Relaxed structures from a DFT study of the aqueous cleavage of the Ga-O bond of Ga(OH)2(H2O)-OZn(OH)(H2O)2 (a cluster model of an oxide of In, Ga, Zn or Sn, such as IGZO or ITO) by HF2⁻; 3 further explicit waters

They can include metastable forms and fragments. Learned potentials proposed many of the starting structures.

The reactants' complex (2 F, 1 Ga, 16 H, 10 O and 1 Zn atoms, charge -1, singlet), relaxed in B3LYP-D4 in a continuum of water:
30
pbc="F F F"
O 0.769 0.901 -0.975
Zn -0.927 -0.11 -0.474
O -1.861 -0.665 -2.249
O -0.127 -2.077 -0.513
O -1.181 -0.276 1.516
Ga -0.765 1.088 2.781
O 1.039 1.236 3.083
O -1.569 0.713 4.406
O -1.558 2.553 1.914
F -0.093 -2.239 -3.117
F 2.446 0.639 0.882
O 1.678 -0.344 -3.205
O 2.184 -1.92 0.86
O -2.203 1.583 -0.415
H 1.17 0.483 -1.783
H -2.049 0.076 -2.845
H 2.558 -0.732 -3.089
H 0.021 -2.296 -1.471
H 0.76 -2.082 -0.062
H 1.559 1.032 2.269
H -2.532 0.797 4.351
H -0.972 3.324 1.899
H -1.224 -1.285 -2.735
H 1.464 0.824 -0.24
H -2.041 2.206 -1.14
H 1.046 -1.119 -3.219
H 2.961 -2.302 0.425
H 2.348 -0.93 0.881
H -0.918 -1.156 1.825
H -1.983 2.076 0.439

The products' complex (2 F, 1 Ga, 16 H, 10 O and 1 Zn atoms, charge -1, singlet), relaxed in B3LYP-D4 in a continuum of water:
30
pbc="F F F"
O -0.582 1.531 0.982
Zn -1.343 -0.338 1.043
O -3.073 -0.021 0.042
O -0.289 -1.559 -0.192
O -1.22 -1.146 2.769
Ga 2.438 -0.32 1.918
O 2.252 -0.877 0.139
O 1.534 -1.35 3.14
O 1.906 1.466 1.841
F 4.216 -0.423 2.365
F -2.554 0.807 -2.245
O 1.562 0.536 -2.155
O -0.76 -0.96 -2.778
O -0.5 2.333 -1.554
H -0.552 1.894 0.049
H -2.904 0.312 -0.916
H -3.643 -0.802 -0.032
H -1.576 -0.561 3.453
H -0.487 -1.416 -1.155
H 2.846 -1.61 -0.082
H 0.554 -1.268 3.024
H 0.365 1.552 1.32
H 1.948 1.889 2.712
H -1.055 -1.624 -3.419
H 1.859 0.098 -1.323
H 0.874 -0.065 -2.509
H 0.691 -1.373 -0.088
H -1.509 -0.303 -2.673
H 0.281 1.786 -1.804
H -1.281 1.813 -1.873

An intermediate (2 F, 1 Ga, 16 H, 10 O and 1 Zn atoms, charge -1, singlet), relaxed in B3LYP-D4 in a continuum of water:
30
pbc="F F F"
O 1.808 -2.374 1.376
Zn 1.06 -0.647 1.021
O 1.721 0.906 2.195
O -0.914 -0.755 1.442
O 1.38 0.218 -0.738
Ga 0.089 0.944 -1.975
O 0.664 1.211 -3.733
O -1.665 1.4 -1.44
O 0.251 -4.155 0.204
F 0.712 2.724 -1.403
F -0.488 -0.871 -2.387
O -1.929 1.708 1.132
O -1.675 -2.331 -0.545
O 0.501 3.012 1.217
H 2.725 -2.43 1.069
H 1.5 0.829 3.136
H 1.288 1.761 1.867
H -1.33 -1.327 0.729
H -1.362 0.132 1.399
H 1.048 2.096 -3.808
H -2.256 0.67 -1.677
H 0.728 -4.53 -0.551
H 0.894 -3.504 0.628
H -0.425 2.696 1.325
H -2.833 1.958 1.371
H -1.901 1.64 0.121
H -1.024 -3.046 -0.34
H 2.043 0.912 -0.597
H 0.638 2.958 0.235
H -1.251 -1.807 -1.272

An intermediate (2 F, 1 Ga, 16 H, 10 O and 1 Zn atoms, charge -1, singlet), relaxed in B3LYP-D4 in a continuum of water:
30
pbc="F F F"
O 2.605 -1.657 -0.626
Zn 1.399 -0.172 -0.607
O 2.11 1.445 -1.621
O 1.11 0.621 1.238
O -0.494 -0.477 -1.219
Ga -1.827 0.784 -0.832
O -1.476 1.343 0.903
O -1.835 2.222 -1.988
O -1.707 -1.031 2.381
F -3.425 -0.103 -0.895
F 0.875 -1.219 2.939
O 0.492 3.499 -1.748
O -1.168 -2.688 0.193
O 1.356 -3.175 1.219
H 2.627 -2.072 -1.5
H 2.389 1.262 -2.531
H 1.497 2.247 -1.667
H 0.202 1.021 1.227
H 1.06 -0.11 1.946
H -1.903 2.177 1.149
H -2.001 1.962 -2.907
H -0.763 -1.124 2.671
H -1.727 -0.153 1.938
H 1.21 -2.489 1.921
H 0.462 3.976 -0.904
H -0.407 3.075 -1.846
H -1.496 -2.15 0.954
H -0.759 -1.347 -0.808
H 1.868 -2.687 0.517
H -0.274 -2.979 0.503
